Relaxed structures: Fm-3m Ir(111) on Pm-3m SmRh(111)

3 cells of Ir(111) on 1 of SmRh(111), with [11-2] along [10-1]; the film is strained by +4.5% and +4.5% in the plane and −2.0% along its normal. The learned potential PET-MAD placed the film on the substrate, for up to three pairs of terminations. DFT then relaxed up to 6 Å on each side of the interface, with the rest of the substrate held and the rest of the film rigid, and the same atoms of each slab alone.

The interface (Ir18Rh6Sm6), relaxed in r2SCAN+rVV10:
30
Lattice="4.9047 0 0 -2.4524 4.2476 0 0 0 38.4" pbc="T T F"
Sm 0 0.001 7.678
Rh -0.004 2.829 8.681
Sm 2.453 1.415 9.568
Rh 2.451 4.246 10.443
Sm 0.001 2.831 11.494
Rh 2.452 1.416 12.408
Sm 4.898 0.009 13.495
Rh -0.003 2.845 14.464
Sm 2.45 1.427 15.381
Rh 0.002 0.012 16.369
Sm -0.003 2.842 17.695
Rh 2.451 1.425 18.007
Ir 3.33 0.116 20.167
Ir 0.869 1.319 20.157
Ir 3.156 2.836 20.166
Ir 0.003 2.831 22.244
Ir 0.004 0.017 22.304
Ir 2.444 1.421 22.326
Ir -0.822 1.448 24.448
Ir 1.624 2.829 24.451
Ir -0.797 4.246 24.454
Ir 3.271 0.013 26.62
Ir 0.819 1.429 26.62
Ir -1.633 2.845 26.62
Ir 0.003 0.013 28.785
Ir 2.455 1.429 28.785
Ir 0.003 2.845 28.785
Ir 1.636 0.011 30.88
Ir -0.817 1.427 30.88
Ir 1.636 2.843 30.88

The strained slab of Fm-3m Ir(111) alone (Ir18), relaxed in r2SCAN+rVV10:
18
Lattice="4.9047 0 0 -2.4524 4.2476 0 0 0 24" pbc="T T F"
Ir 3.262 0.007 6.678
Ir 0.81 1.423 6.678
Ir 3.262 2.839 6.678
Ir -0.005 0.013 8.773
Ir 2.448 1.428 8.773
Ir -0.005 2.844 8.773
Ir 1.635 0.02 10.924
Ir -0.818 1.436 10.924
Ir 1.635 2.852 10.924
Ir 3.268 0.018 13.098
Ir 0.816 1.434 13.098
Ir -1.637 2.85 13.098
Ir 0 0.018 15.264
Ir 2.452 1.434 15.264
Ir 0 2.85 15.264
Ir 1.632 0.016 17.358
Ir -0.82 1.432 17.358
Ir 1.632 2.848 17.358

The interface (Ir18Rh6Sm6), relaxed in r2SCAN+rVV10:
30
Lattice="4.9047 0 0 -2.4524 4.2476 0 0 0 35.84" pbc="T T F"
Rh -0.003 2.824 6.692
Sm 2.451 1.412 7.168
Rh 0.001 0.001 8.199
Sm -0.001 2.83 9.231
Rh 2.449 1.415 10.133
Sm 0 0 11.079
Rh -0.012 2.841 12.218
Sm 2.437 1.427 13.109
Rh 4.894 0.011 13.973
Sm -0.005 2.839 15.185
Rh 2.448 1.419 16.148
Sm -0.001 0.004 16.828
Ir 2.89 0.009 18.664
Ir 1.013 1.75 18.661
Ir -1.443 2.506 18.661
Ir 2.451 4.246 20.725
Ir 2.455 1.418 20.841
Ir 0.007 2.837 20.814
Ir 1.626 0.011 22.962
Ir -0.815 1.42 22.962
Ir 1.651 2.849 22.962
Ir 3.272 0.008 25.13
Ir 0.82 1.424 25.13
Ir -1.633 2.84 25.13
Ir 0.004 0.008 27.296
Ir 2.456 1.424 27.296
Ir 0.004 2.84 27.296
Ir 1.637 0.006 29.39
Ir -0.816 1.422 29.39
Ir 1.636 2.838 29.39
